Relaxed crystal structures

LuOCl (P4/nmm), relaxed in HSE06+D3:
{"group": "P4/nmm", "origin": 2, "cell": {"a": 3.803, "c": 6.458}, "sites": [["Lu", "2c", 0.25, 0.25, 0.1683], ["O", "2a", 0.75, 0.25, 0], ["Cl", "2c", 0.25, 0.25, 0.6256]]}

YOCl (R-3m), relaxed in HSE06+D3:
{"group": "R-3m", "cell": {"a": 3.758, "c": 27.418}, "sites": [["Y", "6c", 0, 0, 0.2817], ["O", "6c", 0, 0, 0.364], ["Cl", "6c", 0, 0, 0.1143]]}

KClO3 (P21/m), relaxed in HSE06+D3:
{"group": "P2_1/m", "cell": {"a": 4.604, "b": 5.56, "c": 7.005, "beta": 110.73}, "sites": [["K", "2e", 0.3557, 0.25, 0.7097], ["Cl", "2e", 0.1217, 0.25, 0.1754], ["O", "2e", 0.4004, 0.25, 0.1174], ["O", "4f", 0.146, 0.0368, 0.3059]]}

Sc2O2ClF (Pmmn), relaxed in HSE06+D3:
{"group": "Pmmn", "origin": 2, "cell": {"a": 3.374, "b": 3.877, "c": 13.408}, "sites": [["F", "2b", 0.25, 0.75, 0.029], ["Sc", "2a", 0.75, 0.75, 0.1236], ["O", "2b", 0.75, 0.25, 0.1744], ["O", "2b", 0.25, 0.75, 0.2216], ["Sc", "2a", 0.25, 0.25, 0.2698], ["Cl", "2b", 0.75, 0.25, 0.4049]]}

Al4O5Cl2 (Immm), relaxed in HSE06+D3:
{"group": "Immm", "cell": {"a": 2.926, "b": 3.641, "c": 24.189}, "sites": [["O", "2a", 0, 0, 0], ["Al", "4j", 0.5, 0, 0.0556], ["O", "4i", 0.5, 0.5, 0.071], ["O", "4i", 0, 0, 0.107], ["Al", "4j", 0, 0.5, 0.1228], ["Cl", "4i", 0.5, 0.5, 0.193]]}
